Relaxed surfaces of MgF2 (I41/amd)

Miller indices refer to the conventional cell with roughly a = 3.9 Å, c = 9.6 Å. A slab's termination, or an adsorbate's site, needn't be the most stable one. Unless it was free, the lattice is the bulk crystal's, which may come from another functional.

A (101) slab (16 F and 8 Mg atoms), relaxed in PBEsol:
24
Lattice="3.8901 0 0 -1.945 5.2055 0 0 0 27.5598" pbc="T T F"
F 1.945 2.113 7.229
F 0 4.277 7.898
Mg 1.945 3.818 8.028
F 0 0.493 8.673
Mg 1.945 0.936 8.758
F 1.945 2.786 9.669
F 1.945 0.475 10.735
Mg 1.945 2.321 11.575
F 0 2.679 11.714
F 1.945 4.218 12.281
Mg 0 4.574 12.403
F 1.945 1.213 13.199
F 0 4.17 14.361
Mg 1.945 0.809 15.157
F 0 1.165 15.279
F 1.945 2.704 15.846
Mg 0 3.061 15.985
F 0 4.908 16.825
F 0 2.597 17.891
Mg 0 4.446 18.802
F 1.945 4.89 18.887
Mg 0 1.565 19.532
F 1.945 1.106 19.661
F 0 3.27 20.331

A (001) slab (12 F and 6 Mg atoms), relaxed in PBEsol:
18
Lattice="3.8901 0 0 0 3.8901 0 0 0 27.171" pbc="T T F"
F 0 0 7.125
Mg 0 1.945 7.583
F 1.945 1.945 7.921
F 0 1.945 9.588
Mg 1.945 1.945 9.964
F 1.945 0 10.354
F 1.945 1.945 11.988
Mg 1.945 0 12.378
F 0 0 12.768
F 1.945 0 14.403
Mg 0 0 14.793
F 0 1.945 15.183
F 0 0 16.817
Mg 0 1.945 17.207
F 1.945 1.945 17.583
F 0 1.945 19.25
Mg 1.945 1.945 19.588
F 1.945 0 20.046

A (213) slab (28 F and 14 Mg atoms), relaxed in PBEsol:
42
Lattice="5.557 0 0 1.3616 8.5913 0 0 0 25.8105" pbc="T T F"
F 2.664 7.62 7.257
F 4.06 0.137 7.611
Mg 4.266 7.333 8.229
Mg 1.487 8.396 8.537
F 1.23 4.131 8.796
F 3.968 5.445 8.925
F 6.015 6.886 9.19
F 3.233 8.228 9.616
Mg 2.853 4.025 9.741
Mg 5.708 5.168 10.019
F 5.366 0.968 10.155
F 2.568 2.227 10.54
F 4.606 3.663 10.63
F 1.897 5.029 11.09
Mg 1.51 0.675 11.217
Mg 4.298 1.937 11.539
F 5.282 6.151 11.745
F 3.283 0.35 12.123
F 2.481 7.574 12.181
F 0.48 1.735 12.53
Mg 1.463 5.97 12.757
Mg 4.26 7.214 13.053
F 3.881 2.858 13.28
F 3.242 5.61 13.63
F 1.078 4.243 13.688
F 5.998 7.033 14.065
Mg 5.62 2.656 14.271
Mg 2.851 3.918 14.593
F 3.826 8.156 14.72
F 5.312 0.93 15.181
F 1.794 2.366 15.271
F 4.553 3.625 15.656
Mg 5.572 8.017 15.791
Mg 1.508 0.568 16.069
F 2.49 4.957 16.195
F 5.265 6.298 16.621
F 1.755 7.739 16.886
F 3.131 0.462 17.014
Mg 4.236 4.788 17.273
Mg 1.457 5.852 17.582
F 5.858 4.456 18.2
F 3.059 5.565 18.553

A (112) slab (20 F and 10 Mg atoms), relaxed in PBEsol:
30
Lattice="5.5014 0 0 0 5.557 0 0 0 25.8843" pbc="T T F"
F 4.212 1.252 7.229
F 5.415 4.031 7.229
Mg 5.354 0.088 8.222
Mg 4.274 2.866 8.222
F 0.044 1.841 9.265
F 4.082 4.619 9.265
F 2.748 2.515 9.492
F 1.378 5.294 9.492
Mg 1.426 1.457 10.564
Mg 2.7 4.235 10.564
F 2.763 0.428 11.562
F 1.364 3.206 11.562
F 0.031 1.077 11.952
F 4.095 3.855 11.952
Mg 4.15 0.055 12.942
Mg 5.477 2.834 12.942
F 4.095 1.812 13.932
F 0.031 4.591 13.932
F 1.364 2.461 14.322
F 2.763 5.24 14.322
Mg 2.7 1.433 15.32
Mg 1.426 4.211 15.32
F 1.378 0.374 16.392
F 2.748 3.153 16.392
F 4.082 1.048 16.619
F 0.044 3.827 16.619
Mg 5.354 0.023 17.662
Mg 4.274 2.802 17.662
F 5.415 1.637 18.656
F 4.212 4.415 18.656

A (118) slab (40 F and 20 Mg atoms), relaxed in PBEsol:
60
Lattice="5.5014 0 0 2.7507 12.0157 0 0 0 26.3176" pbc="T T F"
F 5.508 2.823 7.387
F 3.12 11.866 7.496
Mg 4.685 1.22 7.901
F 2.975 0.445 8.368
F 5.692 9.642 8.551
Mg 4.354 10.958 8.628
F 4.353 5.296 8.715
Mg 5.435 3.817 9.058
F 4.272 2.293 9.505
F 2.859 9.986 9.475
Mg 6.9 8.625 9.64
F 2.617 7.216 9.717
F 1.472 2.85 9.877
Mg 2.722 1.362 10.244
F 4.072 12.012 10.31
Mg 4.036 6.147 10.436
F 5.435 7.583 10.427
F 5.481 4.686 10.87
F 4.054 0.192 11.123
Mg 2.73 10.851 11.304
F 2.747 4.981 11.51
F 6.856 9.444 11.469
Mg 1.35 3.624 11.785
F 2.687 2.156 12.048
F 4.152 9.806 12.146
Mg 5.446 8.304 12.299
F 4.067 6.935 12.421
F 5.471 2.492 12.681
Mg 4.106 1.076 12.983
F 2.794 11.714 13.115
F 6.834 7.195 13.203
Mg 2.771 5.817 13.335
F 1.406 4.402 13.636
F 5.56 11.974 13.896
Mg 4.182 10.605 14.019
F 5.475 9.103 14.171
F 4.189 4.737 14.269
Mg 5.527 3.27 14.533
F 4.13 1.913 14.808
F 2.771 9.465 14.848
Mg 6.898 8.058 15.014
F 2.823 6.701 15.195
F 1.396 2.208 15.448
Mg 2.84 0.746 15.882
F 4.192 11.326 15.891
F 5.555 6.897 16.007
Mg 4.155 5.531 16.074
F 5.405 4.043 16.441
F 7.011 11.693 16.6
Mg 2.727 10.284 16.678
F 2.605 4.601 16.813
F 6.769 8.923 16.842
Mg 1.442 3.077 17.26
F 2.523 1.597 17.603
Mg 5.273 7.951 17.689
F 3.935 9.267 17.767
F 3.902 6.448 17.95
Mg 2.192 5.674 18.417
F 6.507 7.043 18.822
F 1.369 4.071 18.931

A (102) slab (28 F and 14 Mg atoms), relaxed in PBEsol:
42
Lattice="3.8901 0 0 0 12.4011 0 0 0 25.9478" pbc="T T F"
F 0 6.1 7.282
F 1.945 4.141 8.247
Mg 0 4.563 8.438
Mg 0 7.513 8.516
F 1.945 8.001 8.533
F 1.945 11.081 8.769
F 0 9.127 9.7
F 0 6.088 9.83
Mg 1.945 9.511 9.902
Mg 1.945 0.068 10.03
F 0 0.557 10.041
F 0 3.559 10.204
F 1.945 1.68 11.207
F 1.945 11.024 11.308
Mg 0 2.042 11.442
Mg 0 5.093 11.508
F 1.945 8.516 11.672
F 1.945 5.37 11.752
F 0 6.698 12.729
F 0 3.558 12.774
Mg 1.945 6.995 12.94
Mg 1.945 10.025 13.008
F 0 1.06 13.174
F 0 10.321 13.219
F 1.945 11.649 14.196
F 1.945 8.503 14.276
Mg 0 11.926 14.44
Mg 0 2.576 14.506
F 1.945 5.996 14.64
F 1.945 2.938 14.741
F 0 1.059 15.744
F 0 4.061 15.907
Mg 1.945 4.55 15.918
Mg 1.945 7.508 16.046
F 0 10.931 16.118
F 0 7.893 16.248
F 1.945 5.938 17.179
F 1.945 9.018 17.415
Mg 0 9.507 17.432
Mg 0 0.055 17.51
F 1.945 0.478 17.701
F 0 10.919 18.666

A (118) slab (40 F and 20 Mg atoms), relaxed in PBEsol:
60
Lattice="5.5014 0 0 2.7507 12.0157 0 0 0 25.2122" pbc="T T F"
F 4.506 1.294 7.175
F 6.665 10.353 7.463
F 2.344 6.212 7.686
Mg 7.902 11.692 7.786
F 2.797 3.259 8.028
Mg 1.598 4.614 8.233
F 4.071 10.937 8.314
F 4.111 8.15 8.624
Mg 5.425 9.449 8.579
F 5.51 3.713 8.781
Mg 4.137 2.225 8.874
Mg 2.783 7.035 9.419
F 6.839 8.395 9.413
F 5.377 0.708 9.453
F 2.714 1.148 9.886
F 1.473 5.496 9.965
Mg 4.163 11.747 10.227
F 5.562 10.366 10.345
F 4.167 5.902 10.403
Mg 5.464 4.455 10.714
F 4.088 3.064 10.775
F 2.819 10.587 11.09
Mg 6.917 9.189 11.254
F 2.788 7.801 11.365
F 1.306 3.295 11.616
Mg 2.782 1.963 11.754
F 1.449 0.512 12.049
F 5.517 8.094 12.128
Mg 4.106 6.691 12.269
F 5.423 5.232 12.56
F 4.204 0.879 12.652
Mg 2.771 11.435 12.943
F 6.861 10.031 13.084
F 2.677 5.598 13.163
Mg 1.344 4.148 13.458
F 2.82 2.815 13.596
F 4.089 10.324 13.848
Mg 5.461 8.937 13.959
F 4.057 7.539 14.122
F 5.54 3.046 14.437
Mg 4.163 1.655 14.498
F 5.461 0.208 14.809
F 6.816 7.76 14.868
Mg 2.713 6.379 14.985
F 2.653 0.614 15.247
F 1.412 4.962 15.327
F 4.251 5.402 15.76
F 5.539 9.731 15.799
Mg 4.094 11.09 15.793
Mg 5.49 3.886 16.338
F 4.117 2.397 16.431
Mg 6.953 8.677 16.633
F 2.765 9.976 16.588
F 2.805 7.189 16.898
Mg 2.528 1.496 16.98
F 1.329 2.851 17.184
Mg 4.476 6.434 17.426
F 4.533 11.914 17.526
F 5.713 7.773 17.749
F 5.121 4.816 18.038

A (116) slab (32 F and 16 Mg atoms), relaxed in PBEsol:
48
Lattice="5.5014 0 0 0 9.5609 0 0 0 26.1494" pbc="T T F"
F 4.203 1.26 7.367
F 3.897 7.896 7.769
Mg 5.085 9.294 7.999
F 5.26 3.809 8.488
F 1.294 8.617 8.574
Mg 4.2 2.353 8.971
Mg 2.671 7.157 9.015
F 1.356 5.9 9.292
F 5.363 0.887 9.569
F 2.645 1.52 9.872
F 4.094 6.207 9.958
Mg 0.028 4.812 10.132
Mg 1.425 0.054 10.407
F 2.868 8.314 10.634
F 4.151 3.404 10.693
F 1.388 3.819 11.276
F 0.106 8.541 11.412
Mg 2.76 2.477 11.7
Mg 4.175 7.191 11.708
F 5.496 5.795 11.996
F 1.416 1.069 12.102
F 4.132 1.427 12.711
F 2.736 6.252 12.696
Mg 1.357 4.845 13.007
Mg 0.019 0.064 13.142
F 2.744 3.482 13.439
F 4.141 8.218 13.453
F 5.46 3.84 14.047
F 1.38 8.676 14.153
Mg 4.117 2.432 14.449
Mg 2.702 7.279 14.441
F 1.269 5.929 14.737
F 5.489 1.09 14.873
F 2.726 1.505 15.456
F 4.009 6.156 15.516
Mg 5.452 4.855 15.742
Mg 1.347 0.097 16.018
F 2.782 8.263 16.191
F 4.232 3.389 16.278
F 1.514 4.022 16.581
F 0.019 8.57 16.857
Mg 4.206 7.313 17.135
Mg 2.677 2.556 17.178
F 0.082 5.853 17.576
F 1.617 1.1 17.661
Mg 1.792 5.176 18.151
F 2.98 6.574 18.38
F 2.674 3.649 18.782

A (103) slab (20 F and 10 Mg atoms), relaxed in PBEsol:
30
Lattice="3.8901 0 0 -1.945 7.5738 0 0 0 26.7392" pbc="T T F"
F 0 4.964 7.285
F 1.945 2.866 7.844
Mg 0 3.224 8.119
Mg 0 6.097 8.773
F 1.945 6.586 8.883
F 0 1.91 9.647
F 0 4.459 9.79
F 0 7.438 10.258
Mg 0 0.165 10.563
Mg 0 3.156 11.241
F 1.945 3.39 11.552
F 0 1.404 12.142
F 1.945 6.447 12.096
F 0 4.465 12.792
Mg 1.945 4.713 13.067
Mg 0 0.148 13.672
F 1.945 0.396 13.947
F 1.945 3.457 14.597
F 1.945 5.988 14.643
F 0 1.471 15.187
Mg 1.945 1.705 15.498
Mg 1.945 4.696 16.176
F 0 4.997 16.481
F 1.945 0.402 16.95
F 1.945 2.951 17.092
F 1.945 5.849 17.856
Mg 0 6.338 17.966
Mg 1.945 1.637 18.62
F 0 1.995 18.895
F 0 7.471 19.454
